Relaxed structures: Pm-3m CsBr(110) on R-3c AlF3(11-20)

4 cells of CsBr(110) on 3 of AlF3(11-20), with [001] along [1-102]; the film is strained by +3.3% and −2.8% in the plane and +0.1% along its normal. The learned potential PET-MAD placed the film on the substrate, for up to three pairs of terminations. DFT then relaxed up to 6 Å on each side of the interface, with the rest of the substrate held and the rest of the film rigid, and the same atoms of each slab alone.

The interface (48 Al, 24 Br, 24 Cs and 144 F atoms), relaxed in r2SCAN+rVV10:
240
Lattice="5.3924 6.9142 0 -9.5984 6.9142 0 0 0 50.4" pbc="T T F"
F -1.768 2.94 6.539
F -6.369 9.854 6.539
F -1.372 9.854 6.539
F -7.986 7.416 6.717
F -2.989 7.416 6.717
F 2.008 7.416 6.717
F -7.168 5.192 7.577
F -2.171 5.192 7.577
F 2.826 5.192 7.577
Al -2.268 3.441 8.017
Al -6.869 10.355 8.017
Al -1.872 10.355 8.017
Al -7.149 6.933 8.053
Al -2.152 6.933 8.053
Al 2.845 6.932 8.053
F -2.352 1.727 8.66
F -6.953 8.642 8.66
F -1.956 8.642 8.66
F -3.816 3.756 8.836
F 1.181 3.756 8.836
F -5.569 6.61 8.838
F -0.572 6.61 8.838
F 4.425 6.61 8.838
F -3.421 10.67 8.836
F -1.231 3.814 9.396
F -5.833 10.729 9.396
F -0.836 10.729 9.396
F -8.137 6.534 9.459
F -3.14 6.534 9.459
F 1.857 6.534 9.459
F 0.115 1.722 9.899
F -4.487 8.636 9.899
F 0.51 8.636 9.899
Al -4.775 3.446 10.358
Al 0.222 3.445 10.358
Al -4.624 6.916 10.368
Al 0.373 6.916 10.368
Al 5.37 6.916 10.368
Al -4.38 10.36 10.358
F -4.708 5.179 10.832
F 0.289 5.179 10.832
F -4.312 12.094 10.832
F -3.289 3.12 11.3
F 1.708 3.12 11.3
F -6.114 7.253 11.3
F -1.117 7.252 11.3
F 3.88 7.252 11.3
F -2.893 10.034 11.3
F -0.806 3.11 11.808
F -8.607 7.254 11.829
F -3.61 7.254 11.829
F 1.387 7.254 11.829
F -5.407 10.025 11.808
F -0.41 10.025 11.808
F -7.199 5.186 12.285
F -2.202 5.186 12.285
F 2.795 5.186 12.285
Al -2.301 3.457 12.769
Al 2.696 3.457 12.769
Al -7.1 6.914 12.769
Al -2.103 6.914 12.769
Al 2.894 6.914 12.769
Al -1.905 10.371 12.769
F -2.4 1.729 13.254
F -7.001 8.643 13.254
F -2.004 8.643 13.254
F -3.782 3.806 13.726
F 1.214 3.806 13.726
F -5.618 6.565 13.726
F -0.621 6.565 13.726
F 4.376 6.565 13.726
F -3.387 10.721 13.726
F -1.284 3.806 14.21
F -8.117 6.565 14.21
F -3.12 6.565 14.21
F 1.877 6.565 14.21
F -5.886 10.721 14.21
F -0.889 10.721 14.21
F 0.099 1.729 14.682
F -4.503 8.643 14.682
F 0.494 8.643 14.682
Al 0 0 15.167
Al -4.799 3.457 15.167
Al 0.198 3.457 15.167
Al -4.601 6.914 15.167
Al 0.395 6.914 15.167
Al -4.404 10.371 15.167
F -4.7 5.186 15.651
F 0.297 5.186 15.651
F -4.305 12.1 15.651
F -3.317 3.108 16.123
F 1.679 3.108 16.123
F -6.083 7.263 16.123
F -1.086 7.263 16.123
F 3.911 7.263 16.123
F -2.922 10.022 16.123
F -0.819 3.108 16.608
F -8.582 7.263 16.608
F -3.585 7.263 16.608
F 1.412 7.263 16.608
F -5.42 10.022 16.608
F -0.424 10.022 16.608
F -7.199 5.186 17.08
F -2.202 5.186 17.08
F 2.795 5.186 17.08
Al -2.301 3.457 17.564
Al 2.696 3.457 17.564
Al -7.1 6.914 17.564
Al -2.103 6.914 17.564
Al 2.894 6.914 17.564
Al -1.905 10.371 17.564
F -2.4 1.729 18.049
F -7.001 8.643 18.049
F -2.004 8.643 18.049
F -3.782 3.806 18.521
F 1.214 3.806 18.521
F -5.618 6.565 18.521
F -0.621 6.565 18.521
F 4.376 6.565 18.521
F -3.387 10.721 18.521
F -1.284 3.806 19.006
F -8.117 6.565 19.006
F -3.12 6.565 19.006
F 1.877 6.565 19.006
F -5.886 10.721 19.006
F -0.889 10.721 19.006
F 0.099 1.728 19.477
F -4.503 8.643 19.477
F 0.494 8.643 19.477
Al 0 0 19.962
Al -4.799 3.457 19.962
Al 0.198 3.457 19.962
Al -4.601 6.914 19.962
Al 0.395 6.914 19.962
Al -4.404 10.371 19.962
F -4.712 5.187 20.444
F 0.299 5.185 20.445
F -4.3 12.097 20.453
F 1.698 3.112 20.904
F -6.072 7.269 20.948
F -1.102 7.275 20.88
F 3.915 7.252 20.937
F -2.887 10.017 20.853
F -3.325 3.137 20.95
F -0.816 3.123 21.429
F -3.578 7.237 21.416
F -8.595 7.252 21.424
F 1.407 7.285 21.372
F -5.397 10.018 21.425
F -0.406 10.036 21.417
F -7.181 5.208 21.864
F -2.199 5.173 21.919
F 2.838 5.173 21.874
Al -1.911 10.376 22.305
Al -2.3 3.455 22.41
Al -7.112 6.925 22.376
Al -2.051 6.923 22.358
Al 2.839 6.919 22.369
Al -6.89 10.37 22.357
F -7.029 8.646 22.837
F 2.978 8.646 22.832
F -2.036 8.669 22.803
F -3.433 10.772 23.168
F 1.235 3.817 23.297
F -0.588 6.583 23.262
F -3.749 3.796 23.431
F -5.683 6.582 23.421
F 4.29 6.594 23.382
F 1.79 6.545 23.734
F -3.043 6.595 23.817
F -1.016 10.77 23.812
F -1.327 3.763 23.924
F -8.106 6.587 23.872
F -5.94 10.653 23.885
F 0.49 8.709 24.144
F 0.023 1.746 24.203
F -4.603 8.643 24.158
Al -4.328 10.378 24.618
Al 0.254 3.501 24.716
Al -4.487 6.92 24.704
Al 5.373 6.916 24.728
Al 0.427 10.374 24.725
Al 0.348 6.986 24.843
F -4.423 12.076 25.149
F -4.666 5.189 25.152
F 0.256 5.2 25.215
F -1.082 7.365 25.667
F -3.264 9.948 25.81
F 1.127 3.036 26.061
F -0.071 0.434 26.318
F -4.42 7.335 26.305
F 0.06 10.063 26.321
Br 2.055 7.592 26.479
Cs -2.158 8.575 28.161
Br -1.111 5.006 28.634
Cs 2.814 4.962 28.628
Cs -4.851 5.268 28.56
Cs 0.248 1.699 28.794
Br -3.083 12.045 28.769
Br -5.819 8.625 28.865
Br -0.563 10.246 31.52
Cs 0.225 6.787 31.641
Br 3.939 6.911 31.566
Cs -4.364 10.326 31.646
Cs -2.307 3.475 31.729
Cs -7.128 6.832 31.695
Br -3.408 6.862 31.679
Br 1.418 3.425 31.753
Cs 0.056 1.679 34.673
Cs -4.743 5.136 34.673
Br -0.996 5.136 34.673
Cs 2.752 5.136 34.673
Br -5.795 8.593 34.673
Cs -2.047 8.593 34.673
Br 1.7 8.593 34.673
Br -3.099 12.05 34.673
Cs -2.344 3.408 37.695
Br 1.404 3.408 37.695
Cs -7.143 6.865 37.695
Br -3.395 6.865 37.695
Cs 0.352 6.865 37.695
Br 4.1 6.865 37.695
Cs -4.447 10.322 37.695
Br -0.699 10.322 37.695
Cs 0.067 1.687 40.727
Cs -4.732 5.144 40.727
Br -1.004 5.132 40.73
Cs 2.764 5.144 40.727
Br -5.803 8.589 40.73
Cs -2.036 8.601 40.727
Br 1.692 8.589 40.73
Br -3.107 12.047 40.73
Cs -2.343 3.409 43.739
Cs -7.142 6.866 43.739
Cs 0.353 6.866 43.739
Cs -4.446 10.323 43.739
Br 1.403 3.407 43.753
Br -3.396 6.864 43.753
Br 4.099 6.864 43.753
Br -0.7 10.321 43.753

The strained slab of Pm-3m CsBr(110) alone (24 Br and 24 Cs atoms), relaxed in r2SCAN+rVV10:
48
Lattice="5.3924 6.9142 0 -9.5984 6.9142 0 0 0 28.8" pbc="T T F"
Cs 0.068 1.804 6.829
Cs -4.741 5.255 6.834
Br -0.999 5.261 6.818
Cs 2.755 5.257 6.835
Br -5.795 8.713 6.822
Cs -2.041 8.716 6.834
Br 1.704 8.714 6.818
Br -3.098 12.17 6.819
Br 1.404 3.522 9.847
Br -3.39 6.982 9.849
Br 4.104 6.987 9.847
Cs -2.345 3.52 9.861
Cs -7.141 6.977 9.867
Cs 0.358 6.982 9.86
Cs -4.449 10.437 9.862
Br -0.702 10.435 9.855
Cs 0.061 1.789 12.902
Cs -4.738 5.246 12.902
Br -0.991 5.246 12.902
Cs 2.757 5.246 12.902
Br -5.79 8.703 12.902
Cs -2.042 8.703 12.902
Br 1.706 8.703 12.902
Br -3.094 12.161 12.902
Cs -2.339 3.518 15.924
Br 1.409 3.518 15.924
Cs -7.138 6.975 15.924
Br -3.39 6.975 15.924
Cs 0.358 6.975 15.924
Br 4.105 6.975 15.924
Cs -4.442 10.432 15.924
Br -0.694 10.432 15.924
Cs 0.073 1.797 18.956
Br -0.999 5.242 18.959
Cs -4.727 5.254 18.956
Cs 2.769 5.254 18.956
Br -5.798 8.7 18.959
Cs -2.03 8.711 18.956
Br 1.697 8.7 18.959
Br -3.102 12.157 18.959
Cs -2.338 3.519 21.968
Br 1.408 3.517 21.982
Cs -7.137 6.976 21.968
Br -3.391 6.974 21.982
Cs 0.358 6.976 21.968
Br 4.104 6.974 21.982
Cs -4.441 10.433 21.968
Br -0.695 10.431 21.982
